Relaxed structures: amorphous Ge38As31Se31

A learned potential made each cell by melting and quenching, and DFT then relaxed it at 0 K.

A cell of the glass, with its volume free (As30Ge37Se30), relaxed in r2SCAN+rVV10:
97
Lattice="13.6105 0 0 0 13.6105 0 0 0 13.6105" pbc="T T T"
Ge 3.806 4.62 0.368
As 1.028 7.351 0.544
Ge 0.005 11.721 0.546
Se 6.284 11.942 0.647
As 9.195 2.374 1.125
Se 1.954 3.429 1.235
As 8.53 5.669 1.23
As 6.884 1.589 1.544
As 10.911 6.426 1.465
Se 12.433 9.906 1.494
As 12.033 4.204 1.594
Se 9.707 12.336 1.677
As 5.571 5.399 1.82
Ge 0.649 5.282 1.94
As 5.257 9.277 1.948
Ge 3.328 10.808 1.962
Se 13.367 0.099 2.149
Ge 7.439 12.91 2.599
Se 4.094 12.957 2.774
As 4.225 7.215 3.011
Ge 5.873 3.292 3.109
Se 8.093 8.048 3.552
Ge 11.323 12.949 3.609
Ge 12.729 10.51 3.83
Ge 11.606 3.433 3.925
As 1.817 10.52 3.929
Se 3.825 2.602 4.095
Se 1.024 6.266 4.091
Se 10.221 1.513 4.252
As 2.245 12.968 4.35
Ge 6.025 7.479 4.65
As 11.901 8.193 4.588
Ge 6.801 11.13 4.576
Se 7.607 3.699 4.651
Se 0.165 2.633 4.757
Se 10.625 5.139 5.263
Ge 9.615 8.82 5.296
Ge 6.131 5.289 5.648
Se 9.073 11.129 5.602
As 2.97 9.1 5.682
Ge 3.827 4.241 5.942
Se 5.847 13.039 6.024
Ge 1.138 4.816 6.094
As 5.42 9.308 6.226
Se 13.054 12.939 6.395
Ge 13.408 9.061 6.526
Ge 3.425 12.72 6.515
Ge 13.077 1.67 6.894
As 5.008 2.467 7.18
Ge 12.031 4.863 7.285
As 2.17 10.741 7.326
Ge 8.871 7.599 7.407
Se 8.662 0.276 7.588
As 10.918 2.554 7.606
As 7.005 5.957 7.801
Se 0.649 7.048 7.886
Ge 3.155 1.077 8.053
Se 11.64 9.759 8.078
As 4.69 7.996 8.284
Ge 6.78 12.472 8.31
As 8.055 3.805 8.374
Ge 12.057 12.017 8.432
As 1.145 2.414 8.533
Se 10.652 6.545 8.749
Se 8.409 9.4 8.949
As 3.366 9.889 9.287
Ge 10.115 13.293 9.337
As 5.764 3.385 9.354
Ge 5.928 0.904 9.557
Ge 1.721 8.144 9.724
As 11.153 1.809 9.966
Ge 6.503 8.42 9.965
Ge 9.084 5.226 10.135
Se 0.106 12.271 10.138
Ge 13.496 1.048 10.166
Se 3.693 0.277 10.254
Se 3.01 6.312 10.639
As 7.039 6.29 11.087
Se 0.001 8.792 11.229
Ge 8.892 12.76 11.539
Se 7.311 1.017 11.58
As 5.5 10.04 11.562
As 10.667 4.407 11.848
As 13.506 6.547 12.122
Se 4.847 3.361 12.323
Se 0.479 1.694 12.384
Ge 7.588 10.869 12.557
As 11.09 6.719 12.667
As 8.518 3.979 13.008
Ge 3.202 6.79 12.99
Ge 5.204 1.012 13.173
Ge 7.58 7.347 13.223
Ge 5.231 8.305 13.326
Se 9.079 9.233 13.346
Ge 12.545 0.19 13.408
Ge 10.026 0.336 13.483
Se 2.248 11.274 13.481

A cell of the glass, with its volume free (As32Ge39Se32), relaxed in r2SCAN+rVV10:
103
Lattice="14.0264 0 0 0 14.0264 0 0 0 14.0264" pbc="T T T"
Ge 3.52 9.274 0.794
Se 12.616 0.707 1
As 1.646 2.512 1.089
Ge 4.557 5.482 1.131
As 7.916 4.853 1.231
As 10.408 5.037 1.185
Se 2.121 5.873 1.177
As 1.601 12.034 1.198
As 12.145 8.771 1.293
Se 3.992 2.695 1.556
Ge 10.921 11.121 1.588
Se 6.953 10.997 1.652
Ge 0.79 0.294 1.778
Se 7.64 2.537 1.822
Ge 10.753 7.096 2.487
As 10.778 3.298 2.883
Ge 8.904 10.364 2.919
As 13.061 4.106 3.246
Ge 13.577 9.497 3.195
As 8.627 7.937 3.335
Ge 3.718 9.147 3.264
Ge 1.731 10.647 3.315
Ge 5.328 11.123 3.386
Se 4.49 13.432 3.395
As 4.866 6.646 3.498
Se 8.613 13.705 3.549
Se 12.214 11.469 3.622
Ge 4.123 2.815 4.048
Ge 6.602 2.836 3.99
Ge 12.27 6.222 4.218
Ge 0.391 13.983 4.16
As 1.495 2.134 4.562
As 7.403 5.038 4.63
As 3.4 5.206 4.718
Se 13.958 7.787 4.793
As 12.193 0.75 4.978
Ge 9.678 4.169 4.956
As 8.883 11.791 4.99
Ge 7.85 1.118 5.276
As 1.339 12.05 5.319
As 13.318 2.94 5.426
As 6.539 10.961 5.537
As 6.127 8.484 5.617
Ge 3.509 13.267 5.574
Ge 9.457 7.648 5.674
As 10.985 5.795 6.233
Se 10.68 9.582 6.274
Se 9.617 2.265 6.426
As 2.874 1.487 6.454
Se 2.408 9.065 6.578
Ge 4.507 5.835 6.869
As 6.933 5.185 7.048
As 5.187 12.257 7.161
As 12.688 13.739 7.162
Ge 6.871 0.055 7.287
As 7.665 7.56 7.322
Ge 4.539 8.285 7.584
Ge 0.87 0.641 7.777
Se 5.66 1.937 8.084
Ge 11.435 8.356 8.268
As 12.424 3.321 8.447
Se 13.311 10.166 8.437
Se 3.229 4.515 8.467
Ge 1.81 9.815 8.747
As 8.028 11.154 8.691
Se 2.055 12.8 8.839
As 8.718 13.492 8.855
Ge 11.811 1.024 9.204
As 0.501 2.463 9.501
Se 8.859 3.386 9.768
Ge 9.821 9.817 9.808
Ge 6.578 2.492 10.208
Se 13.969 6.171 10.255
Ge 4.573 4.25 10.422
Ge 12.017 4.827 10.43
Se 5.939 6.256 10.56
Se 4.652 10.107 10.718
Ge 13.042 10.181 10.812
Ge 6.932 10.749 10.835
Ge 7.681 0.306 10.992
Se 10.592 6.678 11.137
Ge 1.424 13.263 11.101
Se 11.065 11.427 11.188
As 13.818 1.087 11.511
Se 2.391 7.402 11.536
Ge 12.714 7.76 11.544
Se 8.274 8.928 11.523
Ge 4.664 7.929 11.655
As 1.085 10.937 11.915
Ge 9.557 3.114 12.041
Se 3.426 0.201 12.063
Se 2.914 4.095 12.175
Se 6.707 12.61 12.286
Se 11.896 3.507 12.435
Se 9.316 0.849 12.652
Ge 1.958 1.96 12.682
Se 7.845 4.567 12.875
Ge 11.854 12.813 13.707
Ge 1.758 7.776 13.837
As 13.365 7.159 13.863
Se 5.408 8.08 13.934
As 13.773 11.117 13.916
Se 3.594 11.539 13.989

A cell of the glass, with its volume free (As30Ge37Se30), relaxed in r2SCAN+rVV10:
97
Lattice="13.5257 0 0 0 13.5257 0 0 0 13.5257" pbc="T T T"
As 6.416 5.547 0.11
Ge 10.848 13.072 0.242
Ge 10.465 5.808 0.347
As 9.751 8.124 0.493
Se 12.816 5.612 0.613
Se 5.069 12.496 0.75
As 10.12 1.786 1.035
Ge 7.506 7.494 1.222
Ge 2.827 4.213 1.259
Ge 7.692 0.827 1.492
Ge 1.432 8.645 1.477
Ge 3.226 0.412 1.625
Se 6.574 9.6 1.743
As 9.113 4.427 1.911
Se 11.458 11.668 2.049
As 5.174 4.845 2.12
As 3.338 7.175 2.121
Ge 13.036 7.292 2.29
Se 1.492 10.842 2.415
As 6.427 2.834 2.852
As 10.944 8.456 2.9
Se 13.261 1.551 2.968
Ge 4.831 8.819 3.141
Se 7.953 6.204 3.305
As 4.538 1.527 3.625
As 2.665 3.11 3.643
As 10.872 4.294 3.636
Se 7.949 13.172 3.692
Ge 11.909 13.311 3.731
As 0.332 5.652 3.949
Ge 3.061 10.224 4.056
Ge 10.215 6.588 4.352
Ge 2.496 6.651 4.391
Ge 1.399 0.453 4.48
Ge 9.81 0.627 4.789
Se 4.011 12.239 4.888
Ge 9.401 3.029 5.14
As 3.89 4.651 5.111
Se 5.89 7.872 5.072
As 6.974 3.678 5.179
As 12.881 8.861 5.287
Se 13.291 12.289 5.372
As 2.122 8.73 5.786
Se 12.869 6.503 5.949
Se 9.08 9.784 5.931
As 5.833 1.709 6.288
Ge 9.585 7.541 6.595
Ge 4.452 8.912 6.716
Ge 4.689 11.368 7.014
Ge 3.78 2.906 7.122
Se 10.562 3.751 7.12
Se 10.166 13.421 7.056
Se 2.121 1.04 7.251
Se 7.653 6.413 7.493
As 12.336 9.774 7.526
Se 6.851 12.28 7.509
Ge 8.061 10.274 8.014
As 4.202 6.042 8.326
Ge 9.72 1.87 8.352
As 7.284 2.299 8.357
As 11.31 7.661 8.394
Ge 3.155 12.746 8.513
Ge 1.828 5.1 8.67
As 1.073 9.429 8.703
Ge 7.016 8.187 9.005
As 4.525 8.348 9.058
Ge 12.736 4.83 9.255
As 9.799 11.17 9.518
As 3.236 3.21 9.577
As 1.075 11.767 9.613
Ge 7.435 4.299 10.037
Ge 6.979 0.616 10.131
As 13.09 2.366 10.124
As 4.908 4.877 10.347
Ge 10.189 8.859 10.258
Se 4.542 0.368 10.439
As 10.952 1.117 10.525
Ge 0.415 8.222 10.77
Se 0.931 5.843 10.914
Ge 8.056 12.005 11.044
Se 8.226 7.826 11.149
Se 6.166 10.539 11.26
Se 10.224 4.762 11.712
Ge 1.859 1.387 11.831
Ge 2.092 11.327 11.85
Se 7.27 2.408 11.878
Se 11.903 8.689 11.929
As 12.334 12.877 11.861
Ge 4.474 12.01 12.066
Ge 9.747 2.48 12.249
Se 0.05 2.868 12.417
Se 4.146 8.3 12.369
Ge 1.884 8.989 12.581
Ge 4.057 5.856 12.672
Se 8.706 11.982 13.339
Se 0.921 12.876 13.295
Se 3.658 2.232 13.471

A cell of the glass, with its volume free (As32Ge39Se32), relaxed in r2SCAN+rVV10:
103
Lattice="14.0166 0 0 0 14.0166 0 0 0 14.0166" pbc="T T T"
Ge 13.503 6.512 0.068
As 12.398 11.112 0.081
Se 12.365 2.83 0.354
As 12.452 13.538 0.359
As 1.439 8.063 0.539
Se 5.422 10.011 0.649
Se 8.934 4.581 0.773
Se 2.221 11.92 0.754
Ge 0.834 13.843 0.789
As 5.878 2.677 0.962
As 4.025 0.99 1.054
Se 11.737 7.575 1.516
Ge 10.425 3.041 1.758
Ge 9.231 0.819 1.923
As 2.226 4.408 1.981
Ge 12.032 9.819 2.142
As 13.888 5.184 2.289
As 5.447 13.414 2.324
As 4.284 7.361 2.59
Ge 2.629 2.117 2.743
As 6.953 1.341 2.775
Se 0.588 0.909 2.883
Ge 1.105 8.554 2.954
Se 8.021 6.78 3.396
Se 10.039 10.28 3.369
Se 13.879 10.564 3.402
Ge 11.674 4.4 3.518
As 3.294 9.372 3.541
Se 10.576 13.865 3.633
As 3.013 5.638 3.981
As 0.659 6.498 4.241
Ge 6.07 7.822 4.231
Se 6.562 10.178 4.493
Ge 9.561 8.12 4.6
Ge 4.547 13.754 4.594
As 11.514 6.61 4.773
Se 3.609 1.995 4.944
Se 8.749 3.098 4.946
Se 2.52 12.45 4.954
Se 12.663 2.965 5.139
Ge 10.649 1.618 5.358
Ge 11.509 11.34 5.353
Ge 1.462 0.643 6.01
Ge 3.332 8.758 5.965
Se 12.526 9.171 6.115
Se 6.299 13.295 6.121
As 5.33 7.444 6.571
Ge 6.596 9.556 6.846
Se 9.559 11.486 6.838
Ge 9.075 9.19 6.928
Ge 3.106 11.042 6.894
As 10.869 5.719 6.993
Se 1.706 7.383 7.059
Ge 8.203 3.58 7.234
Se 5.991 2.686 7.44
Se 8.456 5.936 7.433
Ge 10.094 0.489 7.528
Ge 11.161 8.074 7.733
Ge 5.385 11.706 7.687
Se 2.768 0.24 7.976
Se 12.464 13.865 8.044
Se 1.055 11.159 8.068
Se 9.947 2.749 8.622
As 2.333 3.864 8.668
Ge 1.048 8.87 8.809
As 13.085 1.973 8.916
Ge 4.673 3.446 9.346
Se 13.295 5.548 9.361
Ge 1.53 1.674 9.463
Ge 12.866 7.882 9.541
Se 5.667 5.534 9.787
Se 5.07 12.858 9.787
As 8.93 12.976 9.887
As 9.077 9.38 10.074
As 2.755 9.056 10.532
As 10.536 11.277 10.603
As 1.29 4.902 10.699
As 6.747 9.761 10.781
Ge 11.905 1.62 11.123
Ge 6.949 12.188 11.101
As 8.039 2.466 11.263
As 2.608 0.544 11.414
As 8.371 6.103 11.423
Se 1.16 10.687 11.394
Ge 9.634 0.661 11.509
Ge 4.461 2.15 11.482
Se 12.259 8.399 11.825
Ge 4.636 6.066 11.902
Ge 2.254 6.988 11.898
Ge 9.886 7.977 11.909
As 13.361 13.903 12.061
As 11.889 3.857 12.238
Ge 9.395 4.119 12.496
Ge 6.433 1.507 12.845
Se 3.658 3.997 12.786
As 1 1.507 12.991
Ge 6.709 9.008 13.129
Ge 10.143 11.332 13.05
As 6.738 6.546 13.265
As 6.687 13.102 13.403
Ge 0.837 10.256 13.697
Ge 9.113 13.545 13.718
Se 9.141 9.234 13.881

A cell of the glass, with its volume free (As30Ge37Se30), relaxed in r2SCAN+rVV10:
97
Lattice="13.5454 0 0 0 13.5454 0 0 0 13.5454" pbc="T T T"
As 11.54 1.213 0.073
Se 2.62 8.725 0.13
Ge 7.76 5.68 0.178
As 1.04 3.286 0.308
Se 5.342 5.84 0.503
As 11.144 5.055 0.581
Ge 5.363 11.595 0.636
Se 8.839 7.747 0.69
As 7.029 13.464 0.77
Se 1.495 5.524 1.106
As 9.069 3.88 1.213
As 3.365 1.344 1.441
Ge 3.159 12.454 1.381
Se 6.045 9.594 1.634
Se 8.781 12.585 2.144
Ge 3.802 4.862 2.316
Ge 5.576 1.002 2.445
As 11.456 2.163 2.381
Se 12.542 11.13 2.454
Se 6.416 3.183 2.866
As 0.958 7.799 3.241
As 13.528 1.111 3.27
As 12.033 7.398 3.373
Ge 9.562 0.92 3.47
Ge 2.812 11.598 3.646
Se 4.277 6.701 3.74
Ge 0.812 10.24 3.754
Se 0.633 3.332 3.996
Ge 11.517 9.741 4.098
Se 8.895 6.238 4.208
Se 9.19 9.961 4.241
Ge 3.002 3.163 4.286
As 4.441 9.911 4.391
Ge 7.986 2.598 4.642
Ge 5.325 13.534 4.718
As 6.402 11.366 4.751
As 2.872 0.072 5.074
Se 10.402 13.076 5.23
Ge 2.889 5.536 5.327
Ge 12.5 0.589 5.461
Ge 11.018 3.923 5.592
As 12.328 6.353 5.641
As 1.142 7.292 5.685
Ge 9.012 8.098 5.688
Ge 7.541 4.902 5.805
As 13.199 10.015 5.966
Se 6.575 1.356 6.177
Se 6.907 8.216 6.797
As 0.018 12.27 6.791
As 3.71 9.986 6.883
Ge 2.563 12.206 7.038
Se 12.259 2.319 7.058
As 11.121 8.029 7.067
Ge 6.165 10.557 7.085
Se 4.431 5.861 7.16
As 9.452 4.633 7.492
Se 2.091 3.353 8.011
As 9.111 0.669 8.305
Se 9.62 10.791 8.322
Se 6.11 3.252 8.78
Ge 10.433 6.502 8.846
Ge 2.889 5.438 8.895
Ge 8.487 2.942 8.99
Se 1.549 7.42 9.039
Ge 12.664 12.566 9.127
Ge 7.367 11.075 9.223
Se 3.068 13.11 9.208
Ge 3.287 9.12 9.388
Se 12.494 5.823 9.817
As 7.205 13.478 9.791
As 0.858 2.586 9.883
Se 5.286 7.849 9.91
As 10.974 0.728 10.009
Se 12.877 10.426 10.222
As 1.038 0.158 10.297
Ge 11.934 3.477 10.301
Ge 10.508 10.08 10.433
As 9.398 7.85 10.714
Ge 5.721 4.111 10.946
As 9.378 3.76 11.105
As 3.555 5.234 11.243
Ge 6.787 9.417 11.181
As 7.669 5.524 11.273
Ge 9.05 13.444 11.422
Ge 2.399 3.121 11.799
Se 4.921 11.25 11.835
Ge 2.451 10.484 11.859
Se 9.487 11.251 12.322
As 3.918 1.207 12.519
Se 5.988 2.426 12.61
Ge 1.015 7.028 12.551
Ge 12.367 3.392 12.791
Ge 10.694 7.085 12.773
Ge 9.238 1.977 12.952
Ge 5.116 8.258 13.224
Se 12.576 8.409 13.404
Se 1.393 12.166 13.408

A cell of the glass, with its volume free (As32Ge39Se32), relaxed in r2SCAN+rVV10:
103
Lattice="13.9697 0 0 0 13.9697 0 0 0 13.9697" pbc="T T T"
As 2.221 2.16 0.2
Ge 9.289 8.37 0.155
Se 4.179 9.636 0.306
Ge 12.671 10.621 0.271
Se 10.696 1.335 0.425
As 13.125 4.457 0.494
As 10.79 5.288 0.835
Ge 3.884 7.353 0.897
As 7.311 3.385 0.985
Ge 6.509 1 1.226
Ge 12.607 2.284 1.477
Se 1.652 6.821 1.542
Se 11.514 8.733 1.47
As 1.11 10.833 1.568
Se 11.427 12.362 1.586
As 0.651 0.918 1.748
Se 8.181 13.478 1.927
As 3.624 3.011 2.162
Ge 7.634 10.996 2.21
As 4.567 0.796 2.708
Se 7.15 7.731 2.753
Ge 1.309 8.765 2.916
Ge 10.373 10.444 2.859
Ge 10.278 4.66 3.186
Ge 4.859 7.178 3.164
Ge 13.343 12.079 3.168
Ge 1.455 2.66 3.317
As 7.968 3.722 3.353
As 0.063 4.653 3.571
As 12.176 3.157 3.784
Se 3.438 8.943 4.221
As 8.474 1.466 4.309
Ge 13.275 8.062 4.271
As 10.41 6.848 4.359
As 4.888 5.106 4.601
Se 12.19 10.315 4.629
Ge 6.027 0.996 4.681
Ge 8.067 7.365 4.947
Se 1.646 13.219 4.907
Se 11.654 13.685 5.428
As 1.433 1.557 5.541
Se 2.756 5.334 5.589
Se 5.712 12.73 5.553
Ge 12.9 1.711 5.738
Se 8.566 9.557 5.839
Ge 6.281 6.257 6.339
As 4.875 2.293 6.441
Ge 2.736 7.608 6.37
As 9.108 2.494 6.467
As 0.272 8.301 6.606
As 10.743 6.24 6.737
As 13.217 6.046 7.02
Ge 2.22 12.94 7.237
Ge 10.158 0.383 7.251
Se 5.007 8.044 7.252
Ge 4.512 13.941 7.254
Ge 9.918 8.52 7.528
Ge 6.971 2.675 7.659
Se 2.835 10.645 7.683
Se 8.507 12.695 7.696
As 12.397 2.839 7.918
As 7.318 5.04 8.272
Se 11.509 9.995 8.535
Se 0.17 13.252 8.512
As 0.795 3.026 8.727
As 11.708 0.777 9.058
Se 2.221 6.82 9.087
Se 8.111 8.306 9.118
Ge 12.869 6.059 9.515
As 5.243 4.956 9.575
Ge 5.155 13.82 9.61
As 6.987 1.507 9.816
As 10.532 5.225 9.762
Ge 1.774 10.189 9.783
Ge 0.957 0.953 10.061
Ge 9.642 1.631 10.124
Ge 0.252 8.133 10.053
Se 6.029 11.665 10.107
Ge 8.339 12.26 10.052
Ge 10.197 10.61 10.479
As 0.451 4.496 10.667
Ge 3.104 8.366 10.694
Ge 9.301 7.046 10.751
Ge 3.184 0.506 11.051
Se 3.494 2.87 11.097
Se 5.398 8.678 11.097
As 5.875 3.203 11.237
Ge 10.47 3.429 11.536
Ge 5.692 6.403 11.518
Se 11.422 12.402 11.515
Se 1.657 11.643 11.701
As 9.368 13.718 11.781
Se 10.717 8.631 11.95
Se 13.658 1.031 12.112
Ge 12.843 3.322 12.146
As 1.389 7.711 12.309
Se 7.871 6.16 12.444
Se 5.662 0.26 13.091
Se 4.345 5.557 13.34
Ge 1.905 9.894 13.391
As 3.281 13.928 13.495
Ge 9.565 3.384 13.856
Se 8.384 10.639 13.902
